Relaxed structures: Si0.96875Sn0.03125/Si0.21875Ge0.78125 on Si(001)

Each layer is strained to the substrate's lattice, and an alloy is one quasirandom cell.

A superlattice of the two layers (Ge36Si59Sn), relaxed in r2SCAN:
96
Lattice="7.682 0 0 0 7.682 0 0 0 33.6262" pbc="T T T"
Si 7.671 0.02 0.683
Si 0.001 3.822 0.676
Si 3.839 3.85 0.707
Si 3.852 7.674 0.703
Si 1.916 0.003 2.014
Si 1.914 3.838 2.057
Si 5.768 3.845 2.056
Si 5.765 7.678 2.067
Si 1.92 1.891 3.391
Si 5.761 1.922 3.428
Si 1.913 5.791 3.386
Si 5.768 5.76 3.434
Si 0.02 1.897 4.771
Si 3.82 1.898 4.771
Si 0.023 5.785 4.776
Si 3.818 5.784 4.765
Si 0.117 3.84 6.072
Si 3.724 3.843 6.069
Si 0.002 0.001 6.182
Si 3.839 7.681 6.178
Si 1.92 0 7.549
Si 1.921 3.841 7.54
Sn 5.761 3.842 7.549
Si 5.761 0 7.559
Si 1.92 1.92 8.917
Si 1.92 5.763 8.918
Si 5.762 1.805 9.029
Si 5.762 5.877 9.029
Si 0.025 1.902 10.33
Si 3.816 1.9 10.325
Si 0.024 5.781 10.33
Si 3.817 5.782 10.326
Si 0.032 0 11.707
Si 3.809 0.001 11.704
Si 0.001 3.841 11.679
Si 3.84 3.84 11.667
Si 5.76 0.002 13.027
Si 1.927 3.842 13.045
Si 5.755 3.839 13.042
Si 1.922 -0.001 13.083
Si 1.926 1.923 14.418
Si 5.757 1.911 14.406
Si 1.928 5.759 14.421
Si 5.754 5.771 14.398
Si 7.676 5.767 15.747
Si 0 1.914 15.757
Si 3.841 1.891 15.78
Si 3.847 5.79 15.783
Ge 3.844 3.838 17.149
Ge 7.679 3.846 17.138
Si 3.838 0.002 17.184
Ge 0.003 7.676 17.174
Si 5.742 0.005 18.558
Ge 5.766 3.837 18.601
Ge 1.917 3.863 18.603
Si 1.941 7.661 18.578
Ge 1.896 1.887 20.006
Ge 5.787 1.879 20.019
Si 1.926 5.793 19.987
Ge 5.756 5.803 19.997
Si 0.006 1.903 21.441
Ge 3.837 1.907 21.445
Ge 0.031 5.781 21.417
Ge 3.809 5.777 21.433
Ge 0.004 3.819 22.846
Ge 0.031 0.024 22.884
Ge 3.809 0.003 22.916
Ge 3.837 3.84 22.878
Si 1.911 0.01 24.326
Ge 5.769 0.005 24.322
Ge 1.916 3.833 24.331
Ge 5.767 3.835 24.327
Ge 1.921 5.799 25.744
Ge 1.897 1.884 25.773
Ge 5.785 1.911 25.802
Ge 5.761 5.769 25.772
Si 0.012 1.903 27.21
Ge 3.83 1.879 27.233
Ge 0.008 5.775 27.207
Ge 3.834 5.803 27.23
Ge 0.016 3.814 28.608
Ge 3.827 3.84 28.638
Ge 0.006 0.024 28.668
Si 3.835 0.002 28.694
Si 5.744 0.01 30.051
Ge 5.771 3.831 30.054
Ge 1.913 3.857 30.102
Si 1.937 7.666 30.08
Ge 1.899 1.887 31.515
Ge 5.783 1.894 31.498
Si 1.918 5.791 31.48
Ge 5.763 5.787 31.462
Ge 3.848 1.919 32.949
Si 7.675 1.911 32.935
Ge 0.02 5.771 32.91
Ge 3.821 5.765 32.909
